Relaxed structures from a DFT study of La on Hf's site at the I2 stacking fault on (0001) in Hf (P63/mmc)

They can include metastable forms and reference structures, such as a clean host or a free molecule. Learned potentials proposed many of the starting structures, and made any amorphous part.

A guest at one site (Hf119La), relaxed in r2SCAN:
120
Lattice="9.5955 -5.54 0 0 11.08 0 -1.5993 -0.9233 25.3368" pbc="T T T"
Hf 6.391 -3.689 2.468
Hf 1.592 -0.918 2.462
Hf 4.8 -0.932 2.467
Hf 8.005 -0.918 2.467
Hf 0.001 1.838 2.462
Hf 3.207 1.851 2.468
Hf 6.39 1.851 2.467
Hf 1.593 4.622 2.467
Hf 4.798 4.609 2.467
Hf 8.006 4.622 2.463
Hf 0.001 7.379 2.468
Hf 3.207 7.391 2.467
Hf 4.797 -2.77 4.998
Hf 7.99 -2.768 4.976
Hf -0.001 -0.001 5
Hf 3.203 0.003 4.977
Hf 6.396 -0.001 4.973
Hf 1.604 2.773 4.977
Hf 4.797 2.769 4.999
Hf 7.996 2.763 4.977
Hf -0.001 5.54 4.998
Hf 3.198 5.54 4.973
Hf 6.391 5.543 4.977
Hf 1.598 8.303 4.976
Hf 6.424 -3.708 7.528
Hf 1.665 -0.961 7.465
Hf 4.808 -0.908 7.515
Hf 7.981 -0.922 7.515
Hf 3.173 1.832 7.528
Hf 6.406 1.832 7.515
Hf 0.001 1.922 7.465
Hf 1.618 4.618 7.515
Hf 4.79 4.632 7.515
Hf 7.933 4.58 7.466
Hf 0.001 7.417 7.528
Hf 3.192 7.372 7.515
Hf 4.802 -2.773 10.058
Hf 7.963 -2.715 10.08
La -0.001 -0.001 10.066
Hf 3.262 -0.001 10.08
Hf 6.396 -0.001 10.076
Hf 7.962 2.714 10.081
Hf 1.63 2.826 10.08
Hf 4.791 2.766 10.057
Hf -0.001 5.545 10.058
Hf 3.197 5.54 10.076
Hf 6.331 5.539 10.081
Hf 1.631 8.254 10.08
Hf 3.188 -1.839 12.634
Hf 6.389 -1.846 12.65
Hf 4.803 0.931 12.649
Hf 8.002 0.916 12.65
Hf 0.001 3.68 12.634
Hf 3.208 3.694 12.649
Hf 6.41 3.701 12.634
Hf 1.596 6.456 12.65
Hf 4.794 6.471 12.65
Hf 7.962 -4.596 12.713
Hf 1.635 0.944 12.712
Hf 0.001 9.194 12.713
Hf 6.382 -3.686 15.201
Hf 1.602 -0.926 15.195
Hf 4.792 -0.918 15.189
Hf 7.993 -0.93 15.189
Hf 6.403 1.847 15.189
Hf -0.001 1.851 15.195
Hf 3.212 1.854 15.201
Hf 1.601 4.609 15.189
Hf 4.801 4.622 15.189
Hf 7.991 4.614 15.196
Hf -0.001 7.37 15.201
Hf 3.191 7.388 15.189
Hf 7.996 -4.616 17.734
Hf 3.2 -1.847 17.722
Hf 6.397 -1.844 17.725
Hf 1.602 0.925 17.734
Hf 4.801 0.924 17.726
Hf 7.995 0.921 17.726
Hf 0 3.695 17.722
Hf 3.201 3.696 17.726
Hf 6.397 3.694 17.722
Hf 1.602 6.462 17.725
Hf 4.795 6.464 17.726
Hf 0 9.233 17.734
Hf 6.395 -3.693 20.241
Hf 1.598 -0.924 20.24
Hf 4.796 -0.924 20.239
Hf 7.995 -0.924 20.241
Hf -0.001 1.846 20.24
Hf 3.199 1.847 20.243
Hf 6.396 1.846 20.24
Hf 1.598 4.615 20.239
Hf 4.797 4.616 20.24
Hf 7.995 4.616 20.241
Hf -0.001 7.385 20.241
Hf 3.197 7.386 20.241
Hf 7.997 -4.614 22.765
Hf 3.2 -1.844 22.764
Hf 6.395 -1.847 22.764
Hf 1.598 0.923 22.766
Hf 4.801 0.922 22.764
Hf 7.997 0.926 22.765
Hf 0.003 3.693 22.764
Hf 3.199 3.696 22.764
Hf 6.395 3.692 22.763
Hf 1.598 6.462 22.764
Hf 4.8 6.462 22.765
Hf 0.003 9.232 22.765
Hf 6.396 -3.694 25.282
Hf 1.598 -0.924 25.283
Hf 4.797 -0.924 25.28
Hf 7.995 -0.924 25.275
Hf -0.001 1.846 25.283
Hf 3.199 1.847 25.277
Hf 6.396 1.846 25.282
Hf 1.599 4.616 25.28
Hf 4.797 4.616 25.282
Hf 7.995 4.616 25.274
Hf -0.001 7.386 25.282
Hf 3.197 7.386 25.275

A guest at one site (Hf119La), relaxed in r2SCAN:
120
Lattice="9.5955 -5.54 0 0 11.08 0 -1.5993 -0.9233 25.3368" pbc="T T T"
Hf 6.398 -3.693 2.455
Hf 1.594 -0.927 2.454
Hf 4.805 -0.927 2.453
Hf 7.998 -0.923 2.475
Hf -0.006 1.844 2.454
Hf 3.2 1.847 2.477
Hf 6.405 1.844 2.453
Hf 1.599 4.625 2.453
Hf 4.8 4.625 2.453
Hf 7.997 4.617 2.476
Hf 0.001 7.387 2.455
Hf 3.199 7.388 2.475
Hf 3.197 -0.072 4.932
Hf 1.536 2.805 4.932
Hf 4.858 2.805 4.932
Hf 4.807 -2.774 4.981
Hf 7.988 -2.778 4.981
Hf 0.019 0.011 4.982
Hf 6.375 0.011 4.982
Hf 8.003 2.762 4.982
Hf 0.001 5.55 4.981
Hf 3.197 5.515 4.982
Hf 6.393 5.549 4.982
Hf 1.588 8.306 4.981
Hf 6.398 -3.693 7.528
Hf 1.588 -0.981 7.534
Hf 4.81 -0.981 7.533
Hf 7.987 -0.917 7.516
La 3.2 1.848 7.533
Hf -0.056 1.866 7.534
Hf 6.454 1.867 7.534
Hf 8.008 4.623 7.518
Hf 1.555 4.656 7.533
Hf 4.844 4.656 7.534
Hf 0.001 7.387 7.528
Hf 3.2 7.376 7.516
Hf 4.792 -2.782 10.084
Hf 7.988 -2.761 10.084
Hf 0.008 0.004 10.081
Hf 6.388 0.004 10.081
Hf 8.003 2.779 10.084
Hf -0.013 5.541 10.084
Hf 3.198 5.53 10.081
Hf 6.408 5.542 10.084
Hf 1.603 8.298 10.084
Hf 3.198 -0.048 10.159
Hf 1.557 2.793 10.159
Hf 4.838 2.793 10.159
Hf 8.004 -4.611 12.645
Hf 6.389 -1.844 12.644
Hf 7.99 0.929 12.644
Hf 1.598 6.455 12.644
Hf 4.8 6.455 12.644
Hf 0.009 9.237 12.645
Hf 3.199 -1.861 12.661
Hf 1.596 0.922 12.655
Hf 4.803 0.921 12.654
Hf -0.012 3.701 12.661
Hf 3.199 3.699 12.654
Hf 6.41 3.701 12.662
Hf 6.396 -3.693 15.187
Hf 1.599 -0.926 15.196
Hf 4.797 -0.926 15.195
Hf 7.988 -0.92 15.191
Hf -0.002 1.848 15.196
Hf 3.198 1.846 15.199
Hf 6.398 1.849 15.196
Hf 1.596 4.617 15.195
Hf 4.8 4.616 15.196
Hf 8.002 4.62 15.191
Hf 0 7.386 15.187
Hf 3.197 7.377 15.191
Hf 7.996 -4.616 17.721
Hf 3.199 -1.848 17.722
Hf 6.398 -1.847 17.722
Hf 1.6 0.924 17.722
Hf 4.8 0.923 17.721
Hf 7.999 0.924 17.721
Hf 0 3.695 17.722
Hf 3.199 3.695 17.721
Hf 6.4 3.695 17.724
Hf 1.6 6.465 17.722
Hf 4.799 6.465 17.721
Hf 0.001 9.233 17.721
Hf 6.396 -3.695 20.235
Hf 1.598 -0.926 20.236
Hf 4.795 -0.923 20.235
Hf 7.997 -0.923 20.236
Hf -0.003 1.848 20.236
Hf 3.199 1.847 20.236
Hf 6.396 1.844 20.236
Hf 1.598 4.614 20.235
Hf 4.795 4.617 20.236
Hf 7.997 4.617 20.236
Hf -0.002 7.387 20.235
Hf 3.199 7.387 20.236
Hf 7.997 -4.616 22.761
Hf 3.199 -1.846 22.761
Hf 6.398 -1.846 22.755
Hf 1.6 0.924 22.754
Hf 4.799 0.924 22.761
Hf 7.997 0.924 22.76
Hf 0.001 3.693 22.761
Hf 3.199 3.694 22.761
Hf 6.397 3.693 22.756
Hf 1.6 6.464 22.755
Hf 4.799 6.464 22.76
Hf 0.001 9.234 22.761
Hf 6.395 -3.686 25.273
Hf 1.599 -0.913 25.272
Hf 4.804 -0.928 25.271
Hf 7.988 -0.926 25.274
Hf 0.008 1.841 25.272
Hf 3.189 1.841 25.272
Hf 6.398 1.854 25.274
Hf 1.599 4.624 25.271
Hf 4.804 4.614 25.274
Hf 7.989 4.612 25.271
Hf 0.005 7.381 25.273
Hf 3.192 7.381 25.274

A guest at one site (Hf119La), relaxed in r2SCAN:
120
Lattice="9.5955 -5.54 0 0 11.08 0 -1.5993 -0.9233 25.3368" pbc="T T T"
Hf 6.398 -3.693 2.475
Hf 1.59 -0.988 2.476
Hf 4.81 -0.988 2.476
Hf 7.983 -0.915 2.474
La 3.2 1.848 2.474
Hf -0.061 1.871 2.476
Hf 6.46 1.871 2.476
Hf 8.012 4.626 2.475
Hf 1.55 4.659 2.476
Hf 4.851 4.659 2.476
Hf 0 7.387 2.475
Hf 3.199 7.371 2.474
Hf 4.8 -2.785 5.005
Hf 7.981 -2.767 5.005
Hf 0.02 0.011 5.004
Hf 6.376 0.011 5.004
Hf 8.009 2.774 5.005
Hf -0.011 5.549 5.005
Hf 3.198 5.516 5.004
Hf 6.407 5.55 5.005
Hf 1.594 8.295 5.005
Hf 3.198 -0.073 5.059
Hf 1.536 2.806 5.059
Hf 4.859 2.806 5.06
Hf 6.397 -3.693 7.547
Hf 1.592 -0.928 7.546
Hf 4.807 -0.928 7.546
Hf 7.998 -0.924 7.533
Hf -0.008 1.843 7.546
Hf 3.2 1.847 7.522
Hf 6.406 1.843 7.546
Hf 1.6 4.627 7.546
Hf 4.799 4.626 7.546
Hf 7.997 4.617 7.534
Hf 0 7.387 7.547
Hf 3.199 7.388 7.533
Hf 4.796 -2.772 10.081
Hf 7.994 -2.768 10.081
Hf -0.002 -0.001 10.086
Hf 3.198 0.008 10.082
Hf 6.399 -0.002 10.085
Hf 1.606 2.766 10.082
Hf 4.79 2.766 10.082
Hf 7.996 2.772 10.082
Hf -0.003 5.54 10.081
Hf 3.198 5.543 10.085
Hf 6.399 5.539 10.082
Hf 1.6 8.307 10.081
Hf 7.997 -4.616 12.644
Hf 3.199 -1.847 12.643
Hf 6.397 -1.846 12.646
Hf 1.601 0.924 12.644
Hf 4.797 0.924 12.643
Hf 7.997 0.923 12.644
Hf 0 3.694 12.643
Hf 3.199 3.692 12.643
Hf 6.398 3.694 12.644
Hf 1.6 6.463 12.646
Hf 4.798 6.464 12.644
Hf 0.001 9.234 12.644
Hf 6.396 -3.696 15.183
Hf 1.599 -0.927 15.183
Hf 4.795 -0.923 15.183
Hf 7.998 -0.923 15.183
Hf -0.003 1.848 15.183
Hf 3.2 1.847 15.184
Hf 6.396 1.844 15.183
Hf 1.598 4.614 15.183
Hf 4.795 4.617 15.183
Hf 7.998 4.617 15.183
Hf -0.003 7.387 15.183
Hf 3.2 7.388 15.183
Hf 7.997 -4.615 17.716
Hf 3.199 -1.845 17.716
Hf 6.398 -1.847 17.709
Hf 1.599 0.923 17.709
Hf 4.799 0.924 17.716
Hf 7.997 0.924 17.715
Hf 0.002 3.693 17.716
Hf 3.199 3.694 17.716
Hf 6.397 3.693 17.709
Hf 1.599 6.464 17.709
Hf 4.798 6.463 17.715
Hf 0.002 9.234 17.716
Hf 6.394 -3.686 20.227
Hf 1.598 -0.913 20.227
Hf 4.805 -0.927 20.225
Hf 7.988 -0.927 20.227
Hf 0.009 1.841 20.227
Hf 3.187 1.84 20.226
Hf 6.397 1.854 20.227
Hf 1.599 4.625 20.225
Hf 4.804 4.613 20.227
Hf 7.988 4.612 20.224
Hf 0.005 7.381 20.227
Hf 3.191 7.381 20.227
Hf 7.988 -4.619 22.744
Hf 3.207 -1.852 22.744
Hf 4.807 0.921 22.744
Hf 7.996 0.923 22.744
Hf 0 3.703 22.744
Hf 3.201 3.702 22.744
Hf 4.798 6.463 22.744
Hf -0.006 9.228 22.744
Hf 6.398 -1.847 22.765
Hf 1.6 0.924 22.774
Hf 6.397 3.694 22.765
Hf 1.6 6.465 22.765
Hf 1.598 -1 25.221
Hf -0.066 1.884 25.221
Hf 3.262 1.884 25.221
Hf 6.383 -3.695 25.271
Hf -1.577 -0.91 25.273
Hf 4.774 -0.91 25.274
Hf 7.99 -0.912 25.271
Hf 6.409 1.846 25.271
Hf 1.599 4.59 25.274
Hf 4.803 4.627 25.271
Hf -0.008 7.375 25.271
Hf 3.205 7.375 25.271

A guest at one site (Hf119La), relaxed in r2SCAN:
120
Lattice="9.5955 -5.54 0 0 11.08 0 -1.5993 -0.9233 25.3368" pbc="T T T"
Hf 6.42 -3.706 2.486
Hf 1.665 -0.96 2.539
Hf 4.812 -0.923 2.488
Hf 7.991 -0.911 2.488
Hf 3.177 1.834 2.487
Hf 6.391 1.837 2.487
Hf 0.001 1.922 2.539
Hf 1.607 4.629 2.488
Hf 4.786 4.616 2.487
Hf 7.934 4.581 2.539
Hf 0 7.413 2.486
Hf 3.206 7.376 2.488
Hf 4.796 -2.77 4.993
Hf 7.988 -2.765 5.013
Hf 0 0 4.986
Hf 3.207 0.002 5.014
Hf 6.397 0 5.013
Hf 1.605 2.776 5.014
Hf 4.797 2.77 4.994
Hf 7.994 2.761 5.014
Hf -0.001 5.539 4.993
Hf 3.198 5.54 5.013
Hf 6.388 5.543 5.014
Hf 1.599 8.3 5.013
Hf 6.39 -3.689 7.541
Hf 1.59 -0.917 7.539
Hf 4.801 -0.931 7.538
Hf 8.003 -0.917 7.537
Hf 0.001 1.836 7.539
Hf 6.39 1.85 7.538
Hf 3.206 1.851 7.541
Hf 1.594 4.623 7.538
Hf 4.797 4.609 7.538
Hf 8.008 4.623 7.539
Hf 0 7.378 7.541
Hf 3.207 7.39 7.537
Hf 4.796 -2.77 10.081
Hf 7.995 -2.771 10.075
Hf -0.001 0 10.083
Hf 3.197 0 10.075
Hf 6.396 0 10.076
Hf 1.598 2.769 10.075
Hf 4.798 2.77 10.081
Hf 7.997 2.77 10.075
Hf -0.001 5.539 10.081
Hf 3.198 5.539 10.076
Hf 6.397 5.54 10.075
Hf 1.598 8.31 10.075
Hf 7.995 -4.614 12.639
Hf 3.198 -1.845 12.639
Hf 6.398 -1.847 12.639
Hf 1.6 0.924 12.639
Hf 4.799 0.923 12.639
Hf 7.996 0.925 12.639
Hf 0.001 3.692 12.639
Hf 3.199 3.695 12.639
Hf 6.398 3.694 12.639
Hf 1.599 6.464 12.639
Hf 4.799 6.462 12.639
Hf 0.002 9.231 12.639
Hf 6.396 -3.694 15.18
Hf 1.598 -0.924 15.18
Hf 4.798 -0.924 15.178
Hf 7.995 -0.924 15.175
Hf -0.002 1.846 15.18
Hf 3.198 1.846 15.175
Hf 6.396 1.848 15.18
Hf 1.598 4.617 15.178
Hf 4.798 4.616 15.18
Hf 7.996 4.617 15.175
Hf -0.001 7.386 15.18
Hf 3.197 7.386 15.175
Hf 7.997 -4.626 17.709
Hf 3.201 -1.853 17.709
Hf 6.404 -1.842 17.709
Hf 1.606 0.927 17.706
Hf 4.792 0.927 17.708
Hf 7.997 0.916 17.706
Hf -0.004 3.699 17.709
Hf 3.199 3.686 17.708
Hf 6.408 3.7 17.709
Hf 1.607 6.467 17.709
Hf 4.791 6.467 17.706
Hf -0.008 9.239 17.709
Hf 6.388 -3.689 20.216
Hf 1.607 -0.921 20.216
Hf 4.798 -0.923 20.216
Hf 7.996 -0.925 20.236
Hf 3.198 1.846 20.236
Hf 6.395 1.838 20.216
Hf 0.006 1.852 20.216
Hf 1.6 4.616 20.216
Hf 4.789 4.619 20.216
Hf 7.995 4.616 20.246
Hf 0 7.377 20.216
Hf 3.197 7.387 20.236
Hf 7.997 -4.54 22.701
Hf 6.333 3.656 22.701
Hf 0.067 9.196 22.701
Hf 3.213 -1.846 22.752
Hf 6.392 -1.835 22.752
Hf 1.577 0.91 22.754
Hf 4.791 0.913 22.751
Hf 7.996 0.95 22.755
Hf 0.008 3.706 22.752
Hf 3.186 3.693 22.751
Hf 4.821 6.45 22.755
Hf 1.607 6.453 22.752
Hf 6.385 -3.63 25.284
Hf 1.659 -0.947 25.284
Hf 4.797 -0.923 25.284
Hf 7.996 -0.908 25.283
Hf 3.183 1.838 25.282
Hf 6.345 1.805 25.283
Hf 0.009 1.911 25.284
Hf 1.599 4.616 25.284
Hf 4.736 4.592 25.283
La 7.995 4.616 25.283
Hf 0.049 7.345 25.284
Hf 3.212 7.378 25.283
